Relaxed structures: Fm-3m ZrN(100) on Pm-3m RuAl(100)

4 cells of ZrN(100) on 5 of RuAl(100), with [01-1] along [012]; the film is strained by +2.8% and +2.8% in the plane and −0.8% along its normal. The learned potential PET-MAD placed the film on the substrate, for up to three pairs of terminations. DFT then relaxed up to 6 Å on each side of the interface, with the rest of the substrate held and the rest of the film rigid, and the same atoms of each slab alone.

The interface (20 Al, 24 N, 20 Ru and 24 Zr atoms), relaxed in r2SCAN+rVV10:
88
Lattice="2.9786 5.9573 0 -5.9573 2.9786 0 0 0 38.4" pbc="T T F"
Al -1.488 1.491 7.353
Al -4.467 4.469 7.353
Al -1.488 4.469 7.353
Al 1.49 4.469 7.353
Al -1.488 7.448 7.353
Ru -2.978 2.977 8.619
Ru 0.001 2.977 8.619
Ru -2.978 5.956 8.619
Ru 0.001 5.956 8.619
Ru -2.978 8.934 8.619
Al -1.488 1.489 10.177
Al -4.467 4.468 10.177
Al -1.488 4.468 10.177
Al 1.491 4.468 10.177
Al -1.488 7.446 10.177
Ru 0 0 11.626
Ru -2.978 2.978 11.626
Ru 0 2.978 11.626
Ru -2.978 5.957 11.626
Ru 0 5.957 11.626
Al -1.489 1.489 13.116
Al -4.47 4.439 13.104
Al -1.46 4.465 13.104
Al 1.461 4.47 13.104
Al -1.486 7.475 13.104
Ru 0.047 2.926 14.601
Ru -2.926 3.025 14.601
Ru 2.927 5.911 14.6
Ru -2.978 5.957 14.646
Ru -0.046 6.009 14.6
Al -4.597 4.267 16.05
Al -1.288 4.339 16.05
Al 1.289 4.597 16.05
Al -1.36 7.647 16.05
Al -1.488 1.489 16.17
Ru -2.979 5.957 16.999
Ru 0.263 2.797 17.663
Ru -2.796 3.24 17.663
Ru 2.799 5.695 17.664
Ru -0.261 6.139 17.663
Zr -1.488 1.491 19.511
Zr -2.974 5.959 19.545
Zr -4.466 2.982 19.645
Zr 0.004 4.469 19.644
N 0.755 2.279 19.742
N -2.276 3.732 19.742
N 2.28 5.206 19.742
N -0.75 6.659 19.742
N -1.487 1.491 21.855
Zr 0.736 2.234 21.933
N -4.465 2.98 21.887
Zr -2.23 3.714 21.933
N 0.003 4.47 21.887
Zr 2.235 5.226 21.933
N -2.976 5.959 21.853
Zr -0.73 6.705 21.933
Zr -1.487 1.491 24.191
N 0.748 2.236 24.191
Zr -4.465 2.98 24.191
N -2.231 3.725 24.191
Zr 0.003 4.47 24.191
N 2.237 5.214 24.191
Zr -2.976 5.959 24.191
N -0.742 6.704 24.191
N -1.487 1.491 26.463
Zr 0.748 2.236 26.463
N -4.465 2.98 26.463
Zr -2.231 3.725 26.463
N 0.003 4.47 26.463
Zr 2.237 5.214 26.463
N -2.976 5.959 26.463
Zr -0.742 6.704 26.463
Zr -1.486 1.492 28.721
Zr -4.465 2.981 28.721
Zr 0.003 4.47 28.721
Zr -2.976 5.96 28.721
N 0.749 2.234 28.757
N -2.23 3.724 28.757
N 2.238 5.213 28.757
N -0.74 6.702 28.757
Zr 0.748 2.235 30.887
Zr -2.231 3.725 30.887
Zr 2.237 5.214 30.887
Zr -0.741 6.703 30.887
N -1.484 1.49 31.059
N -4.463 2.98 31.059
N 0.006 4.469 31.059
N -2.973 5.958 31.059

The strained slab of Fm-3m ZrN(100) alone (24 N and 24 Zr atoms), relaxed in r2SCAN+rVV10:
48
Lattice="2.9786 5.9573 0 -5.9573 2.9786 0 0 0 25.6" pbc="T T F"
N 0.751 2.235 7.102
N -2.228 3.724 7.102
N 2.24 5.213 7.102
N -0.738 6.703 7.102
Zr -1.485 1.49 7.257
Zr -4.463 2.98 7.257
Zr 0.006 4.468 7.257
Zr -2.973 5.958 7.257
N -1.484 1.491 9.38
Zr 0.751 2.235 9.426
N -4.462 2.98 9.38
Zr -2.228 3.724 9.426
N 0.006 4.469 9.38
Zr 2.24 5.214 9.426
N -2.973 5.958 9.38
Zr -0.739 6.703 9.426
Zr -1.483 1.49 11.664
N 0.751 2.235 11.664
Zr -4.462 2.98 11.664
N -2.228 3.724 11.664
Zr 0.006 4.469 11.664
N 2.24 5.214 11.664
Zr -2.973 5.958 11.664
N -0.739 6.703 11.664
N -1.483 1.49 13.937
Zr 0.751 2.235 13.937
N -4.462 2.98 13.937
Zr -2.228 3.724 13.937
N 0.006 4.469 13.937
Zr 2.24 5.214 13.937
N -2.973 5.958 13.937
Zr -0.739 6.703 13.937
Zr -1.483 1.491 16.195
N 0.752 2.234 16.231
Zr -4.462 2.98 16.195
N -2.227 3.723 16.231
Zr 0.006 4.47 16.195
N 2.241 5.212 16.231
Zr -2.973 5.959 16.195
N -0.737 6.702 16.231
Zr 0.751 2.235 18.36
Zr -2.228 3.724 18.36
Zr 2.24 5.213 18.36
Zr -0.738 6.703 18.36
N -1.481 1.49 18.533
N -4.459 2.979 18.533
N 0.009 4.468 18.533
N -2.97 5.958 18.533
